Relaxed structures: P63/mmc WB2(0001) on P-3m1 CaMg2Bi2(0001)

7 cells of WB2(0001) on 3 of CaMg2Bi2(0001), with [1-540] along [1-100]; the film is strained by +3.1% and +3.1% in the plane and −1.5% along its normal. The learned potential PET-MAD placed the film on the substrate, for up to three pairs of terminations. DFT then relaxed up to 6 Å on each side of the interface, with the rest of the substrate held and the rest of the film rigid, and the same atoms of each slab alone.

The interface (56 B, 18 Bi, 9 Ca, 18 Mg and 28 W atoms), relaxed in r2SCAN+rVV10:
129
Lattice="0 8.1997 0 -7.1012 -4.0998 0 0 0 48" pbc="T T F"
Mg -4.735 -2.73 6.529
Mg -2.368 1.37 6.529
Mg -0.001 5.47 6.529
Bi -7.1 -1.364 7.148
Bi -2.366 -1.364 7.148
Bi -4.733 2.736 7.148
Ca -4.729 0.002 9.117
Ca -7.096 4.101 9.117
Ca -2.362 4.101 9.117
Bi -4.734 -2.733 10.976
Bi -2.367 1.367 10.976
Bi 0 5.466 10.976
Mg -2.367 -1.367 11.97
Mg -4.734 2.733 11.97
Mg 0 2.733 11.97
Mg -4.734 -2.733 13.939
Mg -2.367 1.367 13.939
Mg 0 5.466 13.939
Bi -2.367 -1.367 14.932
Bi -4.734 2.733 14.932
Bi 0 2.733 14.932
Ca -4.734 0 16.779
Ca 0 0 16.779
Ca -2.367 4.1 16.779
Bi -4.734 -2.733 18.627
Bi -2.367 1.367 18.627
Bi 0 5.466 18.627
Mg -2.367 -1.367 19.62
Mg -4.734 2.733 19.62
Mg 0 2.733 19.62
Mg -4.734 -2.733 21.589
Mg -2.367 1.367 21.589
Mg 0 5.466 21.589
Bi -7.066 -1.422 22.62
Bi -2.333 -1.308 22.619
Bi -4.797 2.728 22.621
Ca -2.368 4.101 24.013
Ca -4.731 -0.006 24.466
Ca -0.012 8.183 24.967
Bi -5.229 -2.126 26.863
Bi -2.678 0.617 26.898
Bi -6.331 1.445 26.887
Mg -3.973 3.388 26.947
Mg -0.985 3.05 26.965
Mg -2.188 5.808 26.974
W -4.741 -0.021 29.184
W -6.817 -2.415 29.308
W -1.626 -0.626 29.309
W -2.697 2.355 29.31
W -5.773 2.994 29.313
W -0.695 4.705 29.308
W -3.749 5.204 29.306
B -5.1 -1.767 30.729
B -3.048 0.555 30.727
B -6.073 1.168 30.731
B -1.025 2.915 30.779
B -4.062 3.497 30.789
B -2.04 5.838 30.781
B -0.01 8.188 30.81
B -4.742 -0.016 31.348
B -6.78 -2.341 31.426
B -1.716 -0.611 31.427
B -2.72 2.323 31.422
B -5.744 2.904 31.433
B -0.681 4.665 31.423
B -3.729 5.265 31.426
W -5.076 -1.765 33.004
W -3.063 0.556 33.003
W -6.075 1.148 33.005
W -1.019 2.916 33.034
W -4.059 3.489 33.032
W -2.041 5.834 33.03
W -0.007 8.179 33.028
B -6.766 -2.361 34.568
B -3.385 -1.19 34.567
B -6.428 -0.604 34.567
B -1.694 -0.604 34.568
B -4.738 -0.018 34.568
B -1.356 1.153 34.567
B -4.399 1.739 34.567
B -2.709 2.324 34.568
B -5.752 2.91 34.568
B -2.37 4.082 34.567
B -5.414 4.667 34.567
B -0.68 4.667 34.568
B -3.723 5.253 34.568
B -0.341 6.424 34.567
W -5.075 -1.776 36.111
W -3.046 0.567 36.111
W -6.09 1.153 36.111
W -1.018 2.91 36.111
W -4.061 3.496 36.111
W -2.032 5.838 36.111
W -0.003 8.181 36.111
B -6.766 -2.363 37.669
B -1.694 -0.606 37.669
B -4.737 -0.021 37.669
B -2.709 2.322 37.669
B -5.752 2.908 37.669
B -0.68 4.665 37.669
B -3.723 5.251 37.669
B -5.074 -1.776 38.319
B -3.045 0.567 38.319
B -6.089 1.153 38.319
B -1.016 2.91 38.319
B -4.06 3.495 38.319
B -2.031 5.838 38.319
B -0.002 8.181 38.319
W -6.762 -2.36 39.897
W -1.69 -0.603 39.897
W -4.733 -0.017 39.897
W -2.704 2.326 39.897
W -5.748 2.912 39.897
W -0.676 4.669 39.897
W -3.719 5.254 39.897
B -5.075 -1.777 41.432
B -3.383 -1.192 41.414
B -6.427 -0.606 41.414
B -3.046 0.566 41.432
B -6.089 1.151 41.432
B -1.355 1.151 41.414
B -4.398 1.737 41.414
B -1.017 2.908 41.432
B -4.06 3.494 41.432
B -2.369 4.08 41.414
B -5.412 4.665 41.414
B -2.031 5.837 41.432
B -0.34 6.422 41.414
B -0.002 8.18 41.432

The strained slab of P63/mmc WB2(0001) alone (56 B and 28 W atoms), relaxed in r2SCAN+rVV10:
84
Lattice="0 8.1997 0 -7.1012 -4.0998 0 0 0 25.6" pbc="T T F"
W -6.781 -2.358 6.725
W -1.709 -0.601 6.725
W -4.752 -0.015 6.725
W -2.724 2.328 6.725
W -5.767 2.913 6.725
W -0.695 4.671 6.725
W -3.738 5.256 6.725
B -5.092 -1.773 8.185
B -3.063 0.57 8.185
B -6.106 1.156 8.185
B -1.034 2.913 8.185
B -4.077 3.498 8.185
B -2.048 5.841 8.185
B -0.019 8.184 8.185
B -6.785 -2.355 8.83
B -1.713 -0.598 8.83
B -4.756 -0.013 8.83
B -2.728 2.33 8.83
B -5.771 2.916 8.83
B -0.699 4.673 8.83
B -3.742 5.259 8.83
W -5.094 -1.777 10.441
W -3.065 0.566 10.441
W -6.109 1.152 10.441
W -1.036 2.909 10.441
W -4.08 3.494 10.441
W -2.051 5.837 10.441
W -0.022 8.18 10.441
B -6.78 -2.359 11.985
B -3.398 -1.187 11.985
B -6.441 -0.601 11.985
B -1.708 -0.602 11.985
B -4.751 -0.016 11.985
B -1.369 1.156 11.985
B -4.412 1.741 11.985
B -2.722 2.327 11.985
B -5.766 2.913 11.985
B -2.384 4.084 11.985
B -5.427 4.67 11.985
B -0.693 4.67 11.985
B -3.737 5.255 11.985
B -0.355 6.427 11.985
W -5.089 -1.773 13.528
W -3.06 0.57 13.528
W -6.103 1.155 13.528
W -1.031 2.912 13.528
W -4.074 3.498 13.528
W -2.045 5.841 13.528
W -0.017 8.184 13.528
B -6.78 -2.361 15.087
B -1.708 -0.604 15.087
B -4.751 -0.018 15.087
B -2.722 2.325 15.087
B -5.765 2.91 15.087
B -0.693 4.667 15.087
B -3.737 5.253 15.087
B -5.088 -1.773 15.737
B -3.059 0.569 15.737
B -6.102 1.155 15.737
B -1.03 2.912 15.737
B -4.073 3.498 15.737
B -2.044 5.841 15.737
B -0.015 8.183 15.737
W -6.776 -2.357 17.314
W -1.703 -0.6 17.314
W -4.747 -0.014 17.314
W -2.718 2.328 17.314
W -5.761 2.914 17.314
W -0.689 4.671 17.314
W -3.732 5.257 17.314
B -5.088 -1.775 18.849
B -3.397 -1.189 18.832
B -6.44 -0.604 18.832
B -3.059 0.568 18.849
B -6.103 1.154 18.849
B -1.368 1.154 18.832
B -4.411 1.739 18.832
B -1.03 2.911 18.849
B -4.074 3.497 18.849
B -2.382 4.082 18.832
B -5.426 4.668 18.832
B -2.045 5.839 18.849
B -0.353 6.425 18.832
B -0.016 8.182 18.849

The interface (56 B, 18 Bi, 9 Ca, 18 Mg and 28 W atoms), relaxed in r2SCAN+rVV10:
129
Lattice="0 8.1997 0 -7.1012 -4.0998 0 0 0 48" pbc="T T F"
Mg -4.735 -2.73 6.536
Mg -2.368 1.37 6.536
Mg -0.001 5.47 6.536
Bi -7.1 -1.364 7.155
Bi -2.366 -1.364 7.155
Bi -4.733 2.736 7.155
Ca -4.729 0.002 9.124
Ca -7.096 4.101 9.124
Ca -2.362 4.101 9.124
Bi -4.734 -2.733 10.983
Bi -2.367 1.367 10.983
Bi 0 5.466 10.983
Mg -2.367 -1.367 11.976
Mg -4.734 2.733 11.976
Mg 0 2.733 11.976
Mg -4.734 -2.733 13.946
Mg -2.367 1.367 13.946
Mg 0 5.466 13.946
Bi -2.367 -1.367 14.939
Bi -4.734 2.733 14.939
Bi 0 2.733 14.939
Ca -4.734 0 16.786
Ca 0 0 16.786
Ca -2.367 4.1 16.786
Bi -4.734 -2.733 18.634
Bi -2.367 1.367 18.634
Bi 0 5.466 18.634
Mg -2.367 -1.367 19.627
Mg -4.734 2.733 19.627
Mg 0 2.733 19.627
Mg -4.734 -2.733 21.596
Mg -2.367 1.367 21.596
Mg 0 5.466 21.596
Bi -7.094 -1.369 22.577
Bi -2.361 -1.363 22.58
Bi -4.723 2.744 22.587
Ca -7.05 -4.05 24.435
Ca -4.711 -0.025 24.398
Ca -2.377 4.144 24.425
Bi -7.057 1.352 25.893
Bi -2.361 1.397 26.01
Bi -4.714 -2.59 26.68
Mg -2.06 6.946 27.137
Mg -4.749 2.594 27.174
Mg -0.463 2.999 27.47
B -4.427 -2.339 29.292
B -6.136 -1.742 29.365
B -3.058 -1.148 29.408
B -6.46 0.006 29.385
B -3.421 0.601 29.372
B -5.099 1.191 29.375
B -0.372 1.184 29.372
B -2.057 1.773 29.356
B -5.448 2.935 29.4
B -2.388 3.526 29.363
B -4.094 4.09 29.362
B -1.045 4.69 29.366
B -1.383 6.467 29.386
B -0.042 7.626 29.373
W -4.774 -0.586 30.927
W -1.724 0.038 30.947
W -6.799 1.757 30.927
W -5.787 4.707 30.928
W -2.742 5.274 30.926
W -3.733 2.345 30.952
W -0.723 2.932 30.98
B -4.438 -2.333 32.471
B -6.467 0.008 32.486
B -3.427 0.6 32.485
B -0.376 1.183 32.491
B -5.444 2.936 32.48
B -2.402 3.525 32.489
B -1.394 6.458 32.478
B -4.773 -0.574 33.115
B -1.729 0.011 33.127
B -6.801 1.77 33.119
B -3.761 2.358 33.129
B -0.712 2.942 33.14
B -5.784 4.697 33.115
B -2.747 5.285 33.115
W -4.426 -2.33 34.711
W -6.455 0.012 34.711
W -3.411 0.598 34.711
W -0.368 1.184 34.711
W -5.44 2.941 34.711
W -2.397 3.526 34.711
W -1.382 6.455 34.711
B -6.116 -1.744 36.255
B -3.073 -1.159 36.255
B -4.763 -0.574 36.255
B -1.72 0.012 36.255
B -5.102 1.184 36.255
B -6.792 1.769 36.255
B -2.058 1.77 36.255
B -3.749 2.355 36.255
B -0.706 2.941 36.255
B -4.087 4.113 36.255
B -5.778 4.698 36.255
B -1.044 4.698 36.255
B -2.735 5.283 36.255
B -0.029 7.627 36.255
W -4.425 -2.331 37.779
W -6.453 0.012 37.779
W -3.41 0.597 37.779
W -0.367 1.183 37.779
W -5.439 2.94 37.779
W -2.396 3.526 37.779
W -1.381 6.454 37.779
B -4.764 -0.575 39.377
B -1.721 0.011 39.377
B -6.793 1.768 39.377
B -3.75 2.354 39.377
B -0.706 2.94 39.377
B -5.779 4.697 39.377
B -2.735 5.282 39.377
B -4.427 -2.332 40.033
B -6.456 0.011 40.033
B -3.413 0.596 40.033
B -0.369 1.182 40.033
B -5.441 2.939 40.033
B -2.398 3.525 40.033
B -1.384 6.453 40.033
W -4.766 -0.574 41.489
W -1.722 0.011 41.489
W -6.795 1.768 41.489
W -3.751 2.354 41.489
W -0.708 2.94 41.489
W -5.78 4.697 41.489
W -2.737 5.282 41.489

The strained slab of P63/mmc WB2(0001) alone (56 B and 28 W atoms), relaxed in r2SCAN+rVV10:
84
Lattice="0 8.1997 0 -7.1012 -4.0998 0 0 0 25.6" pbc="T T F"
B -4.417 -2.31 6.73
B -6.108 -1.725 6.728
B -3.065 -1.139 6.728
B -6.446 0.033 6.73
B -3.403 0.618 6.73
B -5.093 1.203 6.728
B -0.359 1.204 6.73
B -2.05 1.789 6.728
B -5.432 2.961 6.73
B -2.388 3.547 6.73
B -4.079 4.132 6.728
B -1.036 4.717 6.728
B -1.374 6.475 6.73
B -0.021 7.646 6.728
W -4.753 -0.555 8.298
W -1.709 0.031 8.298
W -6.782 1.788 8.298
W -3.738 2.373 8.298
W -0.695 2.959 8.298
W -5.767 4.716 8.298
W -2.724 5.302 8.298
B -4.418 -2.307 9.857
B -6.447 0.036 9.857
B -3.403 0.622 9.857
B -0.36 1.207 9.857
B -5.432 2.965 9.857
B -2.389 3.55 9.857
B -1.375 6.479 9.857
B -4.758 -0.558 10.483
B -1.715 0.028 10.483
B -6.787 1.785 10.483
B -3.744 2.371 10.483
B -0.7 2.956 10.483
B -5.773 4.713 10.483
B -2.729 5.299 10.483
W -4.415 -2.313 12.071
W -6.443 0.03 12.071
W -3.4 0.615 12.071
W -0.357 1.201 12.071
W -5.429 2.958 12.071
W -2.386 3.544 12.071
W -1.371 6.472 12.071
B -6.105 -1.727 13.615
B -3.062 -1.141 13.615
B -4.752 -0.556 13.615
B -1.709 0.03 13.615
B -5.09 1.202 13.615
B -6.781 1.787 13.615
B -2.047 1.787 13.615
B -3.738 2.372 13.615
B -0.694 2.958 13.615
B -4.076 4.13 13.615
B -5.766 4.715 13.615
B -1.033 4.716 13.615
B -2.723 5.301 13.615
B -0.018 7.644 13.615
W -4.413 -2.314 15.139
W -6.442 0.029 15.139
W -3.399 0.615 15.139
W -0.355 1.2 15.139
W -5.428 2.958 15.139
W -2.384 3.543 15.139
W -1.37 6.472 15.139
B -4.753 -0.557 16.737
B -1.71 0.029 16.737
B -6.782 1.786 16.737
B -3.738 2.371 16.737
B -0.695 2.957 16.737
B -5.767 4.714 16.737
B -2.724 5.3 16.737
B -4.416 -2.315 17.393
B -6.445 0.028 17.393
B -3.401 0.614 17.393
B -0.358 1.2 17.393
B -5.43 2.957 17.393
B -2.387 3.542 17.393
B -1.372 6.471 17.393
W -4.755 -0.557 18.849
W -1.711 0.029 18.849
W -6.783 1.786 18.849
W -3.74 2.372 18.849
W -0.697 2.957 18.849
W -5.769 4.714 18.849
W -2.726 5.3 18.849
